Relaxed crystal structures

CsHgBr3 (C2/c), relaxed in r2SCAN+rVV10:
{"group": "C2/c", "cell": {"a": 23.472, "b": 7.896, "c": 14.179, "beta": 124.79}, "sites": [["Cs", "4c", 0.25, 0.25, 0], ["Cs", "8f", 0.0897, 0.2245, 0.1867], ["Hg", "4e", 0, 0.7448, 0.25], ["Hg", "8f", 0.1637, 0.2422, 0.58], ["Br", "4d", 0.25, 0.25, 0.5], ["Br", "8f", 0.0763, 0.0188, 0.9334], ["Br", "8f", 0.0828, 0.4806, 0.4553], ["Br", "8f", 0.0926, 0.2974, 0.7138], ["Br", "8f", 0.2458, 0.0564, 0.7528]]}

RbZnBr3 (C2/c), relaxed in r2SCAN+rVV10:
{"group": "C2/c", "cell": {"a": 22.368, "b": 7.667, "c": 13.828, "beta": 125.67}, "sites": [["Rb", "4c", 0.25, 0.25, 0], ["Rb", "8f", 0.0907, 0.2473, 0.1768], ["Zn", "4e", 0, 0.7903, 0.25], ["Zn", "8f", 0.1623, 0.2249, 0.5614], ["Br", "4d", 0.25, 0.25, 0.5], ["Br", "8f", 0.0719, 0.0139, 0.9325], ["Br", "8f", 0.088, 0.4695, 0.47], ["Br", "8f", 0.089, 0.3038, 0.725], ["Br", "8f", 0.238, 0.0733, 0.7409]]}

KCdBr3 (C2/c), relaxed in r2SCAN+rVV10:
{"group": "C2/c", "cell": {"a": 23.04, "b": 7.431, "c": 13.362, "beta": 125.15}, "sites": [["K", "4c", 0.25, 0.25, 0], ["K", "8f", 0.0886, 0.2268, 0.1973], ["Cd", "4e", 0, 0.7377, 0.25], ["Cd", "8f", 0.1671, 0.2499, 0.5924], ["Br", "4d", 0.25, 0.25, 0.5], ["Br", "8f", 0.0846, 0.0393, 0.9587], ["Br", "8f", 0.0594, 0.4532, 0.4153], ["Br", "8f", 0.1063, 0.237, 0.7251], ["Br", "8f", 0.2764, 0.0826, 0.7934]]}

KHgBr3 (C2/c), relaxed in r2SCAN+rVV10:
{"group": "C2/c", "cell": {"a": 22.334, "b": 8.122, "c": 13.699, "beta": 125.05}, "sites": [["K", "4c", 0.25, 0.25, 0], ["K", "8f", 0.1097, 0.2357, 0.2147], ["Hg", "4e", 0, 0.708, 0.25], ["Hg", "8f", 0.1571, 0.1967, 0.5825], ["Br", "4d", 0.25, 0.25, 0.5], ["Br", "8f", 0.0878, 0.1067, 0.9644], ["Br", "8f", 0.0589, 0.3789, 0.4212], ["Br", "8f", 0.1072, 0.3533, 0.7392], ["Br", "8f", 0.2511, 0.0576, 0.779]]}

RbCdBr3 (C2/c), relaxed in r2SCAN+rVV10:
{"group": "C2/c", "cell": {"a": 23.227, "b": 7.588, "c": 13.427, "beta": 125.2}, "sites": [["Rb", "4c", 0.25, 0.25, 0], ["Rb", "8f", 0.0856, 0.2378, 0.1838], ["Cd", "4e", 0, 0.7448, 0.25], ["Cd", "8f", 0.167, 0.2507, 0.5881], ["Br", "4d", 0.25, 0.25, 0.5], ["Br", "8f", 0.085, 0.0267, 0.9447], ["Br", "8f", 0.068, 0.4695, 0.4154], ["Br", "8f", 0.0983, 0.2448, 0.7046], ["Br", "8f", 0.2674, 0.0573, 0.7797]]}

CsZnBr3 (C2/c), relaxed in r2SCAN+rVV10:
{"group": "C2/c", "cell": {"a": 23.191, "b": 7.801, "c": 13.801, "beta": 126.04}, "sites": [["Cs", "4c", 0.25, 0.25, 0], ["Cs", "8f", 0.0851, 0.2415, 0.1721], ["Zn", "4e", 0, 0.7973, 0.25], ["Zn", "8f", 0.1656, 0.2298, 0.5598], ["Br", "4d", 0.25, 0.25, 0.5], ["Br", "8f", 0.0814, 0.009, 0.9287], ["Br", "8f", 0.0943, 0.4704, 0.4648], ["Br", "8f", 0.0754, 0.2882, 0.699], ["Br", "8f", 0.2375, 0.0819, 0.7407]]}

RbHgBr3 (C2/c), relaxed in r2SCAN+rVV10:
{"group": "C2/c", "cell": {"a": 22.957, "b": 7.852, "c": 14.166, "beta": 125.29}, "sites": [["Rb", "4c", 0.25, 0.25, 0], ["Rb", "8f", 0.0928, 0.2284, 0.185], ["Hg", "4e", 0, 0.7338, 0.25], ["Hg", "8f", 0.1614, 0.2345, 0.5805], ["Br", "4d", 0.25, 0.25, 0.5], ["Br", "8f", 0.0703, 0.0316, 0.9395], ["Br", "8f", 0.0729, 0.466, 0.454], ["Br", "8f", 0.1024, 0.3172, 0.7339], ["Br", "8f", 0.2492, 0.063, 0.762]]}
